Relaxed crystal structures

YPd2Sb (I4/mmm), relaxed in r2SCAN:
{"group": "I4/mmm", "cell": {"a": 4.63, "c": 7.253}, "sites": [["Y", "2a", 0, 0, 0], ["Sb", "2b", 0, 0, 0.5], ["Pd", "4d", 0, 0.5, 0.25]]}

Pd5Ag6Sb (P4/mmm), relaxed in r2SCAN:
{"group": "P4/mmm", "cell": {"a": 4.09, "c": 11.822}, "sites": [["Ag", "2g", 0, 0, 0.3274], ["Pd", "1c", 0.5, 0.5, 0], ["Ag", "2e", 0, 0.5, 0.5], ["Ag", "2h", 0.5, 0.5, 0.3258], ["Pd", "4i", 0, 0.5, 0.1599], ["Sb", "1a", 0, 0, 0]]}

PdSbP (P213), relaxed in r2SCAN:
{"group": "P2_13", "cell": {"a": 6.138}, "sites": [["Pd", "4a", 0.9831, 0.9831, 0.9831], ["Sb", "4a", 0.6167, 0.6167, 0.6167], ["P", "4a", 0.3796, 0.3796, 0.3796]]}

Pd4Sb7P (R3), relaxed in r2SCAN:
{"group": "R3", "cell": {"a": 9.036, "c": 11.332}, "sites": [["Pd", "3a", 0, 0, 0], ["Pd", "9b", 0.1585, 0.3172, 0.3372], ["P", "3a", 0, 0, 0.3824], ["Sb", "3a", 0, 0, 0.613], ["Sb", "9b", 0.6644, 0.5833, 0.2087], ["Sb", "9b", 0.3379, 0.421, 0.7937]]}

Pd3PtSb4 (P2/m), relaxed in OFR2:
{"group": "P2/m", "cell": {"a": 7.08, "b": 4.108, "c": 5.593, "beta": 89.94}, "sites": [["Pt", "1a", 0, 0, 0], ["Pd", "1c", 0, 0, 0.5], ["Pd", "1e", 0.5, 0.5, 0], ["Pd", "1h", 0.5, 0.5, 0.5], ["Sb", "2m", 0.3347, 0, 0.2465], ["Sb", "2n", 0.8338, 0.5, 0.2462]]}

Pd3PtSb4 (P63/mmc), relaxed in r2SCAN:
{"group": "P6_3/mmc", "cell": {"a": 8.237, "c": 5.636}, "sites": [["Pt", "2a", 0, 0, 0], ["Pd", "6g", 0.5, 0, 0], ["Sb", "2d", "1/3", "2/3", 0.75], ["Sb", "6h", 0.1668, 0.3336, 0.25]]}

Mg3Pd4Sb (Im-3m), relaxed in OFR2:
{"group": "Im-3m", "cell": {"a": 6.353}, "sites": [["Sb", "2a", 0, 0, 0], ["Mg", "6b", 0, 0.5, 0.5], ["Pd", "8c", 0.25, 0.25, 0.25]]}

Pd3PtSb4 (C2/m), relaxed in OFR2:
{"group": "C2/m", "cell": {"a": 13.239, "b": 4.102, "c": 7.083, "beta": 122.19}, "sites": [["Pt", "2a", 0, 0, 0], ["Pd", "2d", 0, 0.5, 0.5], ["Pd", "4i", 0.2523, 0, 0.2573], ["Sb", "4i", 0.1229, 0, 0.4558], ["Sb", "4i", 0.6237, 0, 0.9586]]}

Pd4SiSb7 (R3), relaxed in r2SCAN:
{"group": "R3", "cell": {"a": 9.053, "c": 11.339}, "sites": [["Pd", "3a", 0, 0, 0], ["Pd", "9b", 0.1585, 0.3153, 0.3393], ["Si", "3a", 0, 0, 0.3837], ["Sb", "3a", 0, 0, 0.6188], ["Sb", "9b", 0.6647, 0.585, 0.2093], ["Sb", "9b", 0.3385, 0.4225, 0.7956]]}

NiPd3Sb4 (P2/m), relaxed in OFR2:
{"group": "P2/m", "cell": {"a": 7.056, "b": 4.011, "c": 5.493, "beta": 90.3}, "sites": [["Ni", "1a", 0, 0, 0], ["Pd", "1c", 0, 0, 0.5], ["Pd", "1e", 0.5, 0.5, 0], ["Pd", "1h", 0.5, 0.5, 0.5], ["Sb", "2m", 0.323, 0, 0.2428], ["Sb", "2n", 0.8403, 0.5, 0.2284]]}

Pd3PtSb4 (P2/m), relaxed in r2SCAN:
{"group": "P2/m", "cell": {"a": 7.133, "b": 4.112, "c": 5.644, "beta": 89.91}, "sites": [["Pt", "1a", 0, 0, 0], ["Pd", "1c", 0, 0, 0.5], ["Pd", "1e", 0.5, 0.5, 0], ["Pd", "1h", 0.5, 0.5, 0.5], ["Sb", "2m", 0.3326, 0, 0.2452], ["Sb", "2n", 0.8327, 0.5, 0.2451]]}
